Relaxed structures from a DFT study of Pt on Ir's site at the 1/2⟨110⟩ 60° dislocation in Ir (Fm-3m)

They can include metastable forms and reference structures, such as a clean host or a free molecule. Learned potentials proposed many of the starting structures, and made any amorphous part.

The defect in the dipole's cell (Ir629Pt), relaxed in PBEsol with the first 420 atoms held:
630
Lattice="41.2196 0 -0.6772 1.2199 26.5685 0.7014 0 0 8.1259" pbc="T T T"
Ir 24.336 1.26 -0.314
Ir 35.643 3.057 -0.193
Ir 30.854 3.17 -0.224
Ir 26.027 3.374 -0.24
Ir 32.51 5.323 -0.163
Ir 27.737 5.492 -0.171
Ir 22.82 5.698 -0.175
Ir 40.429 3.069 -0.131
Ir 37.247 5.254 -0.142
Ir 34.148 7.5 -0.118
Ir 38.822 7.468 -0.115
Ir 29.502 7.641 -0.119
Ir 24.94 7.872 -0.109
Ir 20.484 8.04 -0.073
Ir 26.536 10.019 -0.053
Ir 16.011 7.983 0.024
Ir 21.998 10.23 -0.01
Ir 23.564 12.403 0.025
Ir 17.475 10.246 0.074
Ir 19.005 12.484 0.07
Ir 15.953 14.682 0.139
Ir 20.551 14.695 0.09
Ir 22.118 16.889 0.12
Ir 12.946 10.178 0.213
Ir 14.444 12.432 0.158
Ir 11.351 14.57 0.23
Ir 23.715 19.074 0.159
Ir 11.497 7.925 0.259
Ir 9.859 12.287 0.304
Ir 23.893 25.694 0.313
Ir 8.376 9.992 0.387
Ir 5.27 12.09 0.448
Ir 6.76 14.384 0.36
Ir 2.274 7.549 0.544
Ir 6.922 7.704 0.468
Ir 3.773 9.811 0.503
Ir 2.463 0.949 0.604
Ir 3.997 3.19 0.607
Ir 0.762 5.301 0.563
Ir 5.506 5.436 0.586
Ir 7.292 1.122 0.678
Ir 8.803 3.365 0.669
Ir 10.305 5.602 0.677
Ir 12.145 1.304 0.775
Ir 17.028 1.386 0.948
Ir 13.699 3.519 0.879
Ir 21.9 1.357 1.022
Ir 18.641 3.585 1.041
Ir 26.766 1.15 1.052
Ir 33.252 3.097 1.143
Ir 28.447 3.265 1.122
Ir 23.597 3.489 1.104
Ir 15.245 5.711 1.092
Ir 38.034 3.048 1.187
Ir 34.88 5.274 1.2
Ir 39.614 5.263 1.228
Ir 30.131 5.398 1.186
Ir 25.317 5.599 1.183
Ir 20.22 5.746 1.175
Ir 36.484 7.469 1.239
Ir 41.159 7.496 1.235
Ir 31.819 7.558 1.235
Ir 27.206 7.746 1.238
Ir 18.258 8.008 1.315
Ir 22.705 7.995 1.259
Ir 24.265 10.141 1.319
Ir 19.733 10.259 1.379
Ir 25.842 12.299 1.363
Ir 21.284 12.469 1.398
Ir 22.851 14.649 1.43
Ir 5.482 23.209 1.39
Ir 6.988 25.452 1.382
Ir 13.752 7.978 1.495
Ir 15.216 10.219 1.49
Ir 16.726 12.467 1.462
Ir 13.652 14.636 1.533
Ir 18.251 14.704 1.465
Ir 15.171 16.891 1.512
Ir 19.802 16.921 1.481
Ir 12.038 19.034 1.535
Ir 16.707 19.131 1.51
Ir 21.382 19.122 1.511
Ir 8.789 21.141 1.481
Ir 13.537 21.285 1.504
Ir 18.272 21.353 1.531
Ir 10.291 23.387 1.456
Ir 15.081 23.522 1.514
Ir 11.82 25.629 1.454
Ir 12.154 12.372 1.579
Ir 9.054 14.484 1.645
Ir 10.546 16.768 1.584
Ir 7.398 18.868 1.626
Ir 23.007 21.306 1.554
Ir 24.653 23.467 1.613
Ir 19.867 23.557 1.579
Ir 16.652 25.742 1.564
Ir 21.483 25.749 1.647
Ir 9.222 7.81 1.74
Ir 10.664 10.097 1.656
Ir 7.565 12.187 1.735
Ir 5.95 16.577 1.71
Ir 26.309 25.604 1.682
Ir 6.079 9.893 1.807
Ir 4.466 14.286 1.794
Ir 0.049 0.886 1.904
Ir 1.602 3.119 1.934
Ir 3.131 5.362 1.928
Ir 4.603 7.618 1.871
Ir 1.461 9.747 1.895
Ir 2.972 12.011 1.86
Ir 4.875 1.031 1.997
Ir 6.399 3.274 1.99
Ir 7.892 5.521 1.958
Ir 9.719 1.218 2.072
Ir 11.224 3.461 2.081
Ir 14.583 1.353 2.225
Ir 19.468 1.397 2.347
Ir 16.165 3.555 2.34
Ir 12.782 5.647 2.277
Ir 24.336 1.26 2.395
Ir 21.138 3.581 2.435
Ir 35.643 3.057 2.515
Ir 30.854 3.17 2.485
Ir 26.027 3.374 2.469
Ir 32.51 5.323 2.546
Ir 27.737 5.492 2.538
Ir 17.706 5.741 2.507
Ir 22.82 5.698 2.534
Ir 40.429 3.069 2.577
Ir 37.247 5.254 2.567
Ir 34.148 7.5 2.59
Ir 38.822 7.468 2.594
Ir 29.502 7.641 2.589
Ir 24.94 7.872 2.6
Ir 20.484 8.04 2.636
Ir 16.011 7.983 2.732
Ir 26.536 10.019 2.656
Ir 21.998 10.23 2.698
Ir 23.564 12.403 2.733
Ir 4.559 25.355 2.693
Ir 17.475 10.246 2.783
Ir 19.005 12.484 2.778
Ir 15.953 14.682 2.848
Ir 20.551 14.695 2.799
Ir 17.486 16.921 2.847
Ir 22.118 16.889 2.828
Ir 6.395 21.055 2.807
Ir 11.166 21.22 2.848
Ir 7.888 23.301 2.78
Ir 12.688 23.464 2.837
Ir 9.407 25.544 2.772
Ir 12.946 10.178 2.922
Ir 14.444 12.432 2.867
Ir 11.351 14.57 2.938
Ir 12.857 16.839 2.896
Ir 9.711 18.96 2.923
Ir 14.371 19.093 2.871
Ir 19.045 19.142 2.863
Ir 23.715 19.074 2.867
Ir 15.905 21.333 2.87
Ir 20.639 21.343 2.898
Ir 17.475 23.554 2.904
Ir 14.233 25.7 2.857
Ir 11.497 7.925 2.968
Ir 9.859 12.287 3.013
Ir 8.244 16.68 2.993
Ir 22.258 23.529 2.953
Ir 23.893 25.694 3.022
Ir 19.07 25.762 2.969
Ir 8.376 9.992 3.096
Ir 6.76 14.384 3.069
Ir 5.106 18.754 3.079
Ir 6.922 7.704 3.177
Ir 3.773 9.811 3.212
Ir 5.27 12.09 3.156
Ir 2.463 0.949 3.312
Ir 3.997 3.19 3.316
Ir 0.762 5.301 3.272
Ir 5.506 5.436 3.295
Ir 2.274 7.549 3.253
Ir 7.292 1.122 3.386
Ir 8.803 3.365 3.377
Ir 10.305 5.602 3.386
Ir 12.145 1.304 3.484
Ir 13.699 3.519 3.587
Ir 17.028 1.386 3.657
Ir 21.9 1.357 3.731
Ir 18.641 3.585 3.749
Ir 26.766 1.15 3.761
Ir 28.447 3.265 3.831
Ir 23.597 3.489 3.813
Ir 15.245 5.711 3.801
Ir 38.034 3.048 3.895
Ir 33.252 3.097 3.852
Ir 34.88 5.274 3.908
Ir 39.614 5.263 3.937
Ir 30.131 5.398 3.894
Ir 25.317 5.599 3.892
Ir 20.22 5.746 3.883
Ir 36.484 7.469 3.947
Ir 41.159 7.496 3.944
Ir 31.819 7.558 3.943
Ir 27.206 7.746 3.947
Ir 18.258 8.008 4.023
Ir 22.705 7.995 3.968
Ir 24.265 10.141 4.028
Ir 19.733 10.259 4.088
Ir 25.842 12.299 4.071
Ir 21.284 12.469 4.106
Ir 22.851 14.649 4.139
Ir 5.482 23.209 4.098
Ir 6.988 25.452 4.091
Ir 13.752 7.978 4.203
Ir 15.216 10.219 4.199
Ir 16.726 12.467 4.17
Ir 13.652 14.636 4.241
Ir 18.251 14.704 4.174
Ir 15.171 16.891 4.221
Ir 19.802 16.921 4.19
Ir 12.038 19.034 4.244
Ir 16.707 19.132 4.218
Ir 21.382 19.122 4.219
Ir 8.789 21.141 4.19
Ir 13.537 21.285 4.213
Ir 18.272 21.353 4.239
Ir 10.291 23.387 4.164
Ir 15.081 23.522 4.222
Ir 11.82 25.629 4.163
Ir 12.154 12.372 4.288
Ir 10.546 16.768 4.292
Ir 7.398 18.868 4.335
Ir 23.007 21.306 4.263
Ir 24.653 23.467 4.322
Ir 19.867 23.557 4.287
Ir 16.652 25.742 4.273
Ir 9.222 7.81 4.449
Ir 10.664 10.097 4.365
Ir 7.565 12.187 4.444
Ir 9.054 14.484 4.353
Ir 5.95 16.577 4.419
Ir 26.309 25.604 4.39
Ir 21.483 25.749 4.355
Ir 6.079 9.893 4.516
Ir 4.466 14.286 4.503
Ir 0.049 0.886 4.613
Ir 1.602 3.119 4.642
Ir 3.131 5.362 4.637
Ir 4.603 7.618 4.579
Ir 1.461 9.747 4.604
Ir 2.972 12.011 4.569
Ir 4.875 1.031 4.705
Ir 6.399 3.274 4.699
Ir 7.892 5.521 4.667
Ir 9.719 1.218 4.78
Ir 11.224 3.461 4.79
Ir 14.583 1.353 4.933
Ir 16.165 3.555 5.048
Ir 12.782 5.647 4.985
Ir 24.336 1.26 5.103
Ir 19.468 1.397 5.056
Ir 21.138 3.581 5.144
Ir 35.643 3.057 5.224
Ir 30.854 3.17 5.194
Ir 26.027 3.374 5.178
Ir 27.737 5.492 5.246
Ir 17.706 5.741 5.216
Ir 22.82 5.698 5.243
Ir 40.429 3.069 5.286
Ir 32.51 5.323 5.254
Ir 37.247 5.254 5.275
Ir 34.148 7.5 5.299
Ir 38.822 7.468 5.302
Ir 29.502 7.641 5.298
Ir 24.94 7.872 5.308
Ir 20.484 8.04 5.344
Ir 16.011 7.983 5.441
Ir 26.536 10.019 5.365
Ir 21.998 10.23 5.407
Ir 23.564 12.403 5.442
Ir 4.559 25.355 5.402
Ir 17.475 10.246 5.492
Ir 19.005 12.484 5.487
Ir 20.551 14.695 5.508
Ir 22.118 16.889 5.537
Ir 6.395 21.055 5.516
Ir 7.888 23.301 5.489
Ir 12.688 23.464 5.546
Ir 9.407 25.544 5.481
Ir 12.946 10.178 5.63
Ir 14.444 12.432 5.576
Ir 11.351 14.57 5.647
Ir 15.953 14.682 5.556
Ir 12.857 16.839 5.605
Ir 17.486 16.921 5.556
Ir 9.711 18.96 5.631
Ir 14.371 19.093 5.58
Ir 19.045 19.142 5.572
Ir 23.715 19.074 5.576
Ir 11.166 21.22 5.557
Ir 15.905 21.333 5.579
Ir 20.639 21.343 5.607
Ir 17.475 23.554 5.613
Ir 14.233 25.7 5.565
Ir 11.497 7.925 5.676
Ir 9.859 12.287 5.722
Ir 8.244 16.68 5.702
Ir 22.258 23.529 5.662
Ir 23.893 25.694 5.73
Ir 19.07 25.762 5.678
Ir 8.376 9.992 5.804
Ir 6.76 14.384 5.778
Ir 5.106 18.754 5.788
Ir 6.922 7.704 5.885
Ir 3.773 9.811 5.921
Ir 5.27 12.09 5.865
Ir 2.463 0.949 6.021
Ir 3.997 3.19 6.024
Ir 0.762 5.301 5.981
Ir 5.506 5.436 6.003
Ir 2.274 7.549 5.961
Ir 7.292 1.122 6.095
Ir 8.803 3.365 6.086
Ir 10.305 5.602 6.094
Ir 12.145 1.304 6.192
Ir 13.699 3.519 6.296
Ir 17.028 1.386 6.366
Ir 21.9 1.357 6.439
Ir 26.766 1.15 6.47
Ir 28.447 3.265 6.539
Ir 23.597 3.489 6.521
Ir 18.641 3.585 6.458
Ir 15.245 5.711 6.509
Ir 38.034 3.048 6.604
Ir 33.252 3.097 6.561
Ir 34.88 5.274 6.617
Ir 39.614 5.263 6.645
Ir 30.131 5.398 6.603
Ir 25.317 5.599 6.6
Ir 20.22 5.746 6.592
Ir 36.484 7.469 6.656
Ir 41.159 7.496 6.652
Ir 31.819 7.558 6.652
Ir 27.206 7.746 6.655
Ir 18.258 8.008 6.732
Ir 22.705 7.995 6.677
Ir 24.265 10.141 6.737
Ir 19.733 10.259 6.796
Ir 25.842 12.299 6.78
Ir 21.284 12.469 6.815
Ir 22.851 14.649 6.848
Ir 5.482 23.209 6.807
Ir 6.988 25.452 6.799
Ir 13.752 7.978 6.912
Ir 15.216 10.219 6.908
Ir 16.726 12.467 6.879
Ir 18.251 14.704 6.882
Ir 15.171 16.891 6.929
Ir 19.802 16.921 6.899
Ir 16.707 19.132 6.927
Ir 21.382 19.122 6.928
Ir 8.789 21.141 6.899
Ir 13.537 21.285 6.922
Ir 18.272 21.353 6.948
Ir 10.291 23.387 6.873
Ir 15.081 23.522 6.931
Ir 11.82 25.629 6.871
Ir 12.154 12.372 6.997
Ir 13.652 14.636 6.95
Ir 10.546 16.768 7.001
Ir 7.398 18.868 7.043
Ir 12.038 19.034 6.952
Ir 23.007 21.306 6.971
Ir 24.653 23.467 7.03
Ir 19.867 23.557 6.996
Ir 16.652 25.742 6.982
Ir 10.664 10.097 7.074
Ir 9.054 14.484 7.062
Ir 5.95 16.577 7.128
Ir 26.309 25.604 7.099
Ir 21.483 25.749 7.064
Ir 9.222 7.81 7.158
Ir 6.079 9.893 7.224
Ir 7.565 12.187 7.153
Ir 4.466 14.286 7.211
Ir 0.049 0.886 7.322
Ir 3.131 5.362 7.346
Ir 4.603 7.618 7.288
Ir 1.461 9.747 7.313
Ir 2.972 12.011 7.277
Ir 4.875 1.031 7.414
Ir 1.602 3.119 7.351
Ir 6.399 3.274 7.407
Ir 7.892 5.521 7.376
Ir 9.719 1.218 7.489
Ir 11.224 3.461 7.498
Ir 14.583 1.353 7.642
Ir 12.782 5.647 7.694
Ir 19.468 1.397 7.765
Ir 16.165 3.555 7.757
Ir 21.138 3.581 7.852
Ir 17.706 5.741 7.925
Ir 4.559 25.355 8.11
Ir 6.395 21.055 8.225
Ir 7.888 23.301 8.198
Ir 9.407 25.544 8.19
Ir 12.857 16.839 8.313
Ir 17.486 16.921 8.265
Ir 9.711 18.96 8.34
Ir 14.371 19.093 8.289
Ir 19.045 19.142 8.28
Ir 11.166 21.22 8.266
Ir 15.905 21.333 8.287
Ir 20.639 21.343 8.316
Ir 12.688 23.464 8.254
Ir 17.475 23.554 8.321
Ir 14.233 25.7 8.274
Ir 8.244 16.68 8.411
Ir 22.258 23.529 8.371
Ir 19.07 25.762 8.387
Ir 5.106 18.754 8.497
Ir 34.02 0.875 -0.261
Ir 29.189 1.041 -0.292
Ir 38.849 0.855 -0.191
Ir 35.735 9.693 -0.085
Ir 40.367 9.701 -0.111
Ir 31.113 9.809 -0.073
Ir 37.292 11.901 -0.064
Ir 38.825 14.129 -0.054
Ir 40.341 16.375 -0.074
Ir 41.805 18.627 -0.056
Ir 32.692 11.98 -0.034
Ir 28.118 12.182 -0.007
Ir 34.265 14.153 0.001
Ir 29.709 14.35 0.036
Ir 35.824 16.338 0.015
Ir 25.146 14.57 0.064
Ir 31.288 16.508 0.08
Ir 26.727 16.74 0.107
Ir 32.863 18.644 0.131
Ir 37.317 18.573 0.08
Ir 28.341 18.903 0.157
Ir 35.2 20.908 0.217
Ir 30.178 21.048 0.21
Ir 25.382 21.24 0.206
Ir 40.237 20.882 0.27
Ir 36.836 23.022 0.34
Ir 31.897 23.16 0.286
Ir 27.056 23.379 0.269
Ir 28.731 25.497 0.338
Ir 3.664 16.476 0.445
Ir 38.462 25.215 0.426
Ir 33.592 25.287 0.364
Ir 2.172 14.21 0.516
Ir 41.778 23.073 0.463
Ir 0.671 11.951 0.553
Ir 36.432 0.847 1.12
Ir 31.608 0.944 1.075
Ir 33.42 9.736 1.276
Ir 38.051 9.682 1.259
Ir 28.817 9.903 1.289
Ir 34.991 11.923 1.308
Ir 39.591 11.912 1.265
Ir 30.402 12.076 1.334
Ir 36.545 14.121 1.334
Ir 41.104 14.159 1.254
Ir 38.078 16.354 1.338
Ir 3.972 20.985 1.344
Ir 2.131 25.277 1.272
Ir 31.987 14.236 1.374
Ir 27.431 14.467 1.405
Ir 33.55 16.375 1.408
Ir 39.546 18.62 1.398
Ir 29.015 16.632 1.451
Ir 24.427 16.827 1.468
Pt 35.093 18.605 1.48
Ir 30.623 18.784 1.506
Ir 26.037 19 1.513
Ir 32.645 20.935 1.566
Ir 37.757 20.855 1.582
Ir 27.771 21.152 1.564
Ir 29.471 23.273 1.63
Ir 39.314 23.039 1.738
Ir 34.338 23.059 1.657
Ir 36.026 25.222 1.745
Ir 31.159 25.387 1.703
Ir 40.907 25.24 1.844
Ir 1.385 16.41 1.886
Ir 2.839 18.653 1.851
Ir 34.019 0.875 2.448
Ir 29.189 1.041 2.416
Ir 1.477 20.936 2.42
Ir 38.85 0.855 2.517
Ir 35.735 9.693 2.623
Ir 40.367 9.701 2.598
Ir 31.113 9.809 2.636
Ir 37.292 11.899 2.644
Ir 40.34 16.375 2.633
Ir 32.692 11.979 2.677
Ir 28.118 12.182 2.701
Ir 38.825 14.129 2.654
Ir 34.265 14.152 2.712
Ir 29.709 14.35 2.744
Ir 35.821 16.341 2.741
Ir 41.806 18.626 2.652
Ir 3.046 23.114 2.666
Ir 25.145 14.57 2.772
Ir 31.289 16.51 2.789
Ir 26.727 16.74 2.816
Ir 37.318 18.577 2.808
Ir 32.858 18.649 2.859
Ir 28.341 18.902 2.865
Ir 35.214 20.906 2.947
Ir 30.178 21.048 2.92
Ir 25.383 21.24 2.915
Ir 40.237 20.882 2.979
Ir 36.84 23.025 3.05
Ir 31.896 23.159 2.994
Ir 27.056 23.379 2.977
Ir 28.732 25.497 3.047
Ir 38.464 25.216 3.135
Ir 33.593 25.286 3.073
Ir 2.172 14.21 3.225
Ir 3.664 16.476 3.154
Ir 41.779 23.073 3.172
Ir 0.671 11.951 3.262
Ir 36.432 0.847 3.828
Ir 31.606 0.946 3.783
Ir 33.421 9.737 3.984
Ir 38.051 9.682 3.968
Ir 28.818 9.905 3.998
Ir 34.992 11.92 4.017
Ir 39.591 11.912 3.973
Ir 30.401 12.073 4.043
Ir 36.545 14.126 4.04
Ir 41.104 14.159 3.963
Ir 38.085 16.35 4.046
Ir 2.131 25.277 3.98
Ir 31.986 14.238 4.083
Ir 27.431 14.466 4.113
Ir 33.559 16.406 4.117
Ir 39.55 18.615 4.101
Ir 3.971 20.985 4.052
Ir 29.014 16.631 4.159
Ir 24.427 16.827 4.177
Ir 35.086 18.589 4.218
Ir 30.62 18.782 4.21
Ir 26.036 19 4.222
Ir 32.644 20.943 4.276
Ir 37.762 20.86 4.292
Ir 27.769 21.151 4.273
Ir 29.472 23.273 4.339
Ir 39.316 23.04 4.447
Ir 34.341 23.059 4.364
Ir 31.159 25.387 4.412
Ir 36.027 25.222 4.453
Ir 1.386 16.41 4.595
Ir 2.84 18.652 4.559
Ir 40.907 25.241 4.552
Ir 29.19 1.04 5.125
Ir 1.476 20.935 5.128
Ir 34.019 0.875 5.156
Ir 38.849 0.855 5.226
Ir 35.735 9.692 5.332
Ir 40.366 9.702 5.307
Ir 31.113 9.809 5.344
Ir 40.343 16.376 5.342
Ir 37.29 11.906 5.353
Ir 32.692 11.982 5.385
Ir 28.118 12.182 5.41
Ir 38.825 14.129 5.363
Ir 34.265 14.154 5.419
Ir 35.824 16.35 5.441
Ir 41.803 18.627 5.363
Ir 3.045 23.114 5.374
Ir 29.709 14.35 5.453
Ir 25.146 14.57 5.481
Ir 31.288 16.507 5.497
Ir 26.727 16.741 5.524
Ir 37.32 18.576 5.505
Ir 32.855 18.651 5.559
Ir 28.345 18.903 5.575
Ir 35.215 20.891 5.647
Ir 30.178 21.046 5.628
Ir 25.383 21.24 5.624
Ir 40.236 20.881 5.686
Ir 31.898 23.16 5.703
Ir 27.056 23.379 5.686
Ir 36.836 23.023 5.757
Ir 38.464 25.216 5.844
Ir 33.593 25.286 5.781
Ir 28.732 25.497 5.755
Ir 2.172 14.211 5.933
Ir 3.664 16.477 5.863
Ir 41.778 23.073 5.88
Ir 0.671 11.952 5.97
Ir 36.433 0.847 6.537
Ir 31.607 0.946 6.493
Ir 33.421 9.737 6.693
Ir 38.051 9.681 6.677
Ir 28.818 9.905 6.706
Ir 34.992 11.921 6.725
Ir 39.591 11.912 6.682
Ir 41.104 14.159 6.672
Ir 2.131 25.277 6.689
Ir 30.4 12.072 6.751
Ir 36.545 14.124 6.751
Ir 31.986 14.237 6.791
Ir 27.431 14.466 6.822
Ir 33.557 16.403 6.832
Ir 38.086 16.35 6.753
Ir 39.547 18.619 6.819
Ir 3.971 20.985 6.76
Ir 29.013 16.631 6.868
Ir 24.427 16.827 6.885
Ir 35.091 18.571 6.86
Ir 30.62 18.783 6.929
Ir 26.036 19 6.931
Ir 32.649 20.943 6.985
Ir 37.759 20.86 7.002
Ir 27.77 21.152 6.982
Ir 29.472 23.273 7.048
Ir 34.341 23.063 7.074
Ir 31.159 25.387 7.12
Ir 39.316 23.04 7.155
Ir 36.027 25.222 7.162
Ir 1.386 16.41 7.304
Ir 2.84 18.653 7.269
Ir 40.907 25.241 7.261
Ir 1.477 20.936 7.837
Ir 3.046 23.114 8.083
